Relaxed crystal structures

HfSi2N4 (P-3m1), relaxed in r2SCAN+rVV10:
{"group": "P-3m1", "cell": {"a": 3.029, "c": 9.603}, "sites": [["Hf", "1a", 0, 0, 0], ["N", "2d", "1/3", "2/3", 0.1266], ["Si", "2d", "1/3", "2/3", 0.3077], ["N", "2d", "2/3", "1/3", 0.3555]]}

HfSi2N4 (R-3m), relaxed in r2SCAN+rVV10:
{"group": "R-3m", "cell": {"a": 3.045, "c": 28.545}, "sites": [["Hf", "3a", 0, 0, 0], ["N", "6c", "2/3", "1/3", 0.0419], ["Si", "6c", "2/3", "1/3", 0.1026], ["N", "6c", 0, 0, 0.1184]]}

Hf2(CN2)N2 (P-3m1), relaxed in r2SCAN+rVV10:
{"group": "P-3m1", "cell": {"a": 3.504, "c": 8.015}, "sites": [["Hf", "2d", "1/3", "2/3", 0.1646], ["N", "2d", "1/3", "2/3", 0.8943], ["C", "1b", 0, 0, 0.5], ["N", "2c", 0, 0, 0.3471]]}

HfNF (Pmmn), relaxed in r2SCAN+rVV10:
{"group": "Pmmn", "origin": 2, "cell": {"a": 4.093, "b": 3.33, "c": 5.671}, "sites": [["Hf", "2b", 0.25, 0.75, 0.1627], ["N", "2a", 0.25, 0.25, 0.9297], ["F", "2a", 0.25, 0.25, 0.4104]]}

HfNF (P21/m), relaxed in r2SCAN+rVV10:
{"group": "P2_1/m", "cell": {"a": 4.069, "b": 3.48, "c": 5.54, "beta": 109.39}, "sites": [["Hf", "2e", 0.3289, 0.75, 0.1751], ["N", "2e", 0.2308, 0.25, 0.9496], ["F", "2e", 0.2799, 0.25, 0.4474]]}

HfRe2N6 (C2/c), relaxed in r2SCAN+rVV10:
{"group": "C2/c", "cell": {"a": 10.526, "b": 9.347, "c": 6.019, "beta": 111.14}, "sites": [["Hf", "4e", 0, 0.9161, 0.25], ["Re", "8f", 0.2964, 0.0866, 0.2558], ["N", "8f", 0.1123, 0.0803, 0.1338], ["N", "8f", 0.3564, 0.2603, 0.2664], ["N", "8f", 0.3614, 0.9833, 0.0611]]}

Hf2ReN5 (Pnnm), relaxed in r2SCAN+rVV10:
{"group": "Pnnm", "cell": {"a": 8.699, "b": 8.83, "c": 6.478}, "sites": [["Hf", "4e", 0, 0, 0.2321], ["Hf", "4g", 0.3558, 0.1428, 0.5], ["Re", "4g", 0.2408, 0.2506, 0], ["N", "4g", 0.4226, 0.3644, 0.5], ["N", "4g", 0.4173, 0.352, 0], ["N", "4g", 0.0985, 0.3979, 0], ["N", "8h", 0.2212, 0.1338, 0.2338]]}

HfOsN4 (Cmcm), relaxed in r2SCAN+rVV10:
{"group": "Cmcm", "cell": {"a": 5.806, "b": 8.748, "c": 6.668}, "sites": [["Hf", "4a", 0, 0, 0], ["Os", "4c", 0, 0.3609, 0.25], ["N", "8f", 0, 0.2467, 0.0395], ["N", "8g", 0.2605, 0.4788, 0.25]]}

HfRe2N6 (I41/amd), relaxed in r2SCAN+rVV10:
{"group": "I4_1/amd", "origin": 2, "cell": {"a": 6.086, "c": 25.98}, "sites": [["Hf", "4a", 0, 0.75, 0.125], ["Re", "8e", 0, 0.25, 0.2108], ["N", "8d", 0, 0, 0.5], ["N", "16h", 0, 0.0163, 0.1712]]}

HfRe2N6 (C2/m), relaxed in r2SCAN+rVV10:
{"group": "C2/m", "cell": {"a": 10.732, "b": 3.261, "c": 7.765, "beta": 111.59}, "sites": [["Hf", "2a", 0, 0, 0], ["Re", "4i", 0.2064, 0, 0.6812], ["N", "4i", 0.1072, 0, 0.8111], ["N", "4i", 0.3767, 0, 0.851], ["N", "4i", 0.3327, 0, 0.447]]}

ThRe2N6 (C2/m), no spin, relaxed in r2SCAN+rVV10:
{"group": "C2/m", "cell": {"a": 9.805, "b": 3.777, "c": 7.29, "beta": 114.05}, "sites": [["Th", "2a", 0, 0, 0], ["Re", "4i", 0.1904, 0, 0.6403], ["N", "4i", 0.0297, 0, 0.6903], ["N", "4i", 0.3401, 0, 0.8857], ["N", "4i", 0.2934, 0, 0.4276]]}

HfNBr (R-3m), relaxed in r2SCAN+rVV10:
{"group": "R-3m", "cell": {"a": 3.603, "c": 29.326}, "sites": [["Hf", "6c", 0, 0, 0.1227], ["N", "6c", 0, 0, 0.196], ["Br", "6c", 0, 0, 0.3888]]}

HfRe2N6 (Pbcn), relaxed in r2SCAN+rVV10:
{"group": "Pbcn", "cell": {"a": 9.822, "b": 9.345, "c": 5.92}, "sites": [["Hf", "4c", 0, 0.0878, 0.75], ["Re", "8d", 0.295, 0.0884, 0.0836], ["N", "8d", 0.111, 0.0828, 0.0693], ["N", "8d", 0.356, 0.2611, 0.124], ["N", "8d", 0.3613, 0.9802, 0.3148]]}
